Relaxed surfaces of ScNiC2 (P4/nmm)

Miller indices refer to the conventional cell with roughly a = 3.4 Å, c = 7.2 Å. A slab's termination, or an adsorbate's site, needn't be the most stable one. Unless it was free, the lattice is the bulk crystal's, which may come from another functional.

A (110) slab (40 C, 20 Ni and 20 Sc atoms), relaxed in r2SCAN:
80
Lattice="4.7328 0 0 0 14.5145 0 0 0 26.732" pbc="T T F"
Ni 1.184 14.484 7.845
Ni 3.55 14.484 7.845
C 0.001 1.425 8.102
C 2.367 13.028 8.102
C 0.001 2.688 8.536
C 2.367 4.712 8.497
C 0.001 9.741 8.497
C 2.367 11.765 8.536
Sc 2.367 2.49 8.572
Sc 0.001 11.962 8.572
Sc 0.001 4.855 8.756
Sc 2.367 9.598 8.756
C 2.367 5.963 8.905
C 0.001 8.49 8.905
Ni 1.184 7.226 9.752
Ni 3.55 7.226 9.752
Ni 0.001 0.015 9.903
Ni 2.367 14.438 9.903
C 2.367 2.602 10.938
C 0.001 11.851 10.938
Sc 0.001 2.51 11.007
C 0.001 4.683 11.007
C 0.001 6.066 11.016
C 2.367 8.387 11.016
C 2.367 9.769 11.007
Sc 2.367 11.942 11.007
Sc 2.367 4.796 11.06
Sc 0.001 9.657 11.06
C 2.367 1.261 11.167
C 0.001 13.191 11.167
Ni 1.184 14.484 12.091
Ni 3.55 14.484 12.091
Ni 1.184 7.226 12.204
Ni 3.55 7.226 12.204
C 0.001 1.158 13.336
C 0.001 2.533 13.33
Sc 2.367 2.463 13.341
C 2.367 11.919 13.33
Sc 0.001 11.99 13.341
C 2.367 13.295 13.336
Sc 0.001 4.732 13.375
C 2.367 4.662 13.386
C 2.367 6.038 13.381
C 0.001 8.415 13.381
Sc 2.367 9.72 13.375
C 0.001 9.791 13.386
Ni 1.184 14.484 14.512
Ni 3.55 14.484 14.512
Ni 1.184 7.226 14.625
Ni 3.55 7.226 14.625
C 0.001 5.934 15.549
C 2.367 8.519 15.549
C 2.367 1.13 15.7
Sc 0.001 2.399 15.656
C 2.367 2.512 15.71
Sc 2.367 4.685 15.709
Sc 0.001 9.768 15.709
C 0.001 11.941 15.71
Sc 2.367 12.053 15.656
C 0.001 13.323 15.7
C 0.001 4.594 15.778
C 2.367 9.859 15.778
Ni 2.367 7.18 16.813
Ni 0.001 7.272 16.813
Ni 1.184 14.484 16.965
Ni 3.55 14.484 16.965
C 0.001 1.232 17.812
C 2.367 13.22 17.812
Sc 2.367 2.341 17.96
Sc 0.001 12.112 17.96
Sc 0.001 4.705 18.145
Sc 2.367 9.748 18.145
C 0.001 2.484 18.219
C 2.367 4.508 18.18
C 0.001 9.945 18.18
C 2.367 11.969 18.219
C 2.367 5.771 18.614
C 0.001 8.682 18.614
Ni 1.184 7.226 18.871
Ni 3.55 7.226 18.871

A (110) slab (20 C, 10 Ni and 10 Sc atoms), relaxed in r2SCAN with the first 16 atoms held:
40
Lattice="4.7328 0 0 0 7.2573 0 0 0 25.5488" pbc="T T F"
Ni 1.183 0 11
Ni 3.55 0 11
C 2.366 1.194 12.183
Sc 0 2.489 12.183
C 2.366 2.565 12.183
C 0 4.693 12.183
Sc 2.366 4.768 12.183
C 0 6.063 12.183
Ni 1.183 0 13.366
Ni 3.55 0 13.366
C 0 1.194 14.549
Sc 2.366 2.489 14.549
C 0 2.565 14.549
C 2.366 4.693 14.549
Sc 0 4.768 14.549
C 2.366 6.063 14.549
C 2.366 2.585 7.383
C 0 4.672 7.383
Sc 0 2.447 7.571
Sc 2.366 4.811 7.571
C 2.366 1.309 7.73
C 0 5.948 7.73
Ni 1.183 0 8.538
Ni 3.55 0 8.538
C 0 1.179 9.787
C 0 2.566 9.821
C 2.366 4.692 9.821
C 2.366 6.079 9.787
Sc 2.366 2.487 9.877
Sc 0 4.77 9.877
Ni 1.183 0 15.653
Ni 3.55 0 15.653
Sc 0 2.434 16.889
Sc 2.366 4.823 16.889
C 2.366 2.632 17.005
C 0 4.625 17.005
C 2.366 1.41 17.533
C 0 5.848 17.533
Ni 1.183 0 17.937
Ni 3.55 0 17.937

A (111) slab (20 C, 10 Ni and 10 Sc atoms), relaxed in r2SCAN:
40
Lattice="4.7328 0 0 2.3664 7.6333 0 0 0 25.4088" pbc="T T F"
C 4.733 0.023 7.64
C 4.733 1.342 7.824
Sc 2.366 1.228 7.935
Ni 3.525 6.258 8.269
Ni 5.941 6.258 8.269
C 2.366 3.389 8.449
Sc 4.733 3.439 8.593
C 2.366 4.675 8.904
C 4.733 6.913 9.631
C 2.366 0.584 10.129
Sc 4.733 0.528 10.161
Ni 3.547 5.397 10.454
Ni 5.919 5.397 10.454
C 4.733 2.622 10.77
Sc 2.366 2.681 10.806
C 4.733 3.939 11.188
C 2.366 6.195 11.938
Sc 4.733 7.431 12.354
C 2.366 7.494 12.39
Ni 3.549 4.699 12.704
Ni 5.917 4.699 12.704
C 2.366 1.904 13.019
Sc 4.733 1.967 13.055
C 2.366 3.203 13.471
C 4.733 5.459 14.221
Sc 2.366 6.717 14.603
C 4.733 6.776 14.638
Ni 3.547 4.001 14.954
Ni 5.919 4.001 14.954
Sc 2.366 1.237 15.248
C 4.733 1.18 15.28
C 4.733 2.485 15.778
C 2.366 4.723 16.505
Sc 4.733 5.958 16.816
C 2.366 6.009 16.96
Ni 1.208 3.14 17.14
Ni 3.525 3.14 17.14
Sc 4.733 0.537 17.474
C 2.366 0.423 17.585
C 2.366 1.741 17.769

A (112) slab (48 C, 24 Ni and 24 Sc atoms), relaxed in r2SCAN:
96
Lattice="8.6641 0 0 0 9.4656 0 0 0 25.6304" pbc="T T F"
C 4.552 0.102 7.575
C 4.552 4.835 7.575
C 3.25 0.102 7.741
C 3.25 4.835 7.741
C 7.505 0.102 7.831
Sc 3.512 2.469 7.803
C 7.505 4.835 7.831
Sc 3.512 7.202 7.803
Ni 6.01 1.268 8.052
Ni 6.01 3.67 8.052
Ni 6.01 6.001 8.052
Ni 6.01 8.403 8.052
C 0.097 0.102 8.183
C 0.097 4.835 8.183
Sc 8.576 2.469 8.255
Sc 8.576 7.202 8.255
C 1.796 2.469 9.316
C 1.796 7.202 9.316
Sc 1.856 0.102 9.433
C 6.588 2.469 9.4
Sc 1.856 4.835 9.433
C 6.588 7.202 9.4
Ni 4.465 0.102 9.694
Ni 4.465 4.835 9.694
Ni 4.755 2.469 9.882
Ni 4.755 7.202 9.882
C 2.843 2.469 10.182
C 2.843 7.202 10.182
Sc 7.473 0.102 10.297
C 7.617 2.469 10.302
Sc 7.473 4.835 10.297
C 7.617 7.202 10.302
C 0.677 0.102 11.453
C 5.048 0.102 11.508
Sc 0.762 2.469 11.483
C 0.677 4.835 11.453
C 5.048 4.835 11.508
Sc 0.762 7.202 11.483
Ni 3.465 1.293 11.709
Ni 3.465 3.644 11.709
Ni 3.465 6.026 11.709
Ni 3.465 8.377 11.709
C 1.848 0.102 12.183
C 6.235 0.102 12.195
Sc 6.223 2.469 12.201
C 1.848 4.835 12.183
C 6.235 4.835 12.195
Sc 6.223 7.202 12.201
Sc 8.09 0.102 13.393
C 3.8 2.469 13.412
C 8.077 2.469 13.4
Sc 8.09 4.835 13.393
C 3.8 7.202 13.412
C 8.077 7.202 13.4
Ni 2.183 1.278 13.886
Ni 2.183 3.66 13.886
Ni 2.183 6.011 13.886
Ni 2.183 8.393 13.886
Sc 4.887 0.102 14.112
C 0.601 2.469 14.087
C 4.971 2.469 14.142
Sc 4.887 4.835 14.112
C 0.601 7.202 14.087
C 4.971 7.202 14.142
C 6.696 0.102 15.293
Sc 6.84 2.469 15.298
C 6.696 4.835 15.293
Sc 6.84 7.202 15.298
C 2.806 0.102 15.413
C 2.806 4.835 15.413
Ni 0.893 0.102 15.713
Ni 0.893 4.835 15.713
Ni 1.184 2.469 15.901
Ni 1.184 7.202 15.901
C 7.724 0.102 16.195
Sc 3.792 2.469 16.162
C 7.724 4.835 16.195
Sc 3.792 7.202 16.162
C 3.853 0.102 16.279
C 3.853 4.835 16.279
Sc 5.737 0.102 17.339
Sc 5.737 4.835 17.339
C 5.551 2.469 17.412
C 5.551 7.202 17.412
Ni 8.303 1.303 17.543
Ni 8.303 3.634 17.543
Ni 8.303 6.036 17.543
Ni 8.303 8.367 17.543
Sc 2.137 0.102 17.792
C 6.807 2.469 17.764
Sc 2.137 4.835 17.792
C 6.807 7.202 17.764
C 2.398 2.469 17.853
C 2.398 7.202 17.853
C 1.096 2.469 18.02
C 1.096 7.202 18.02
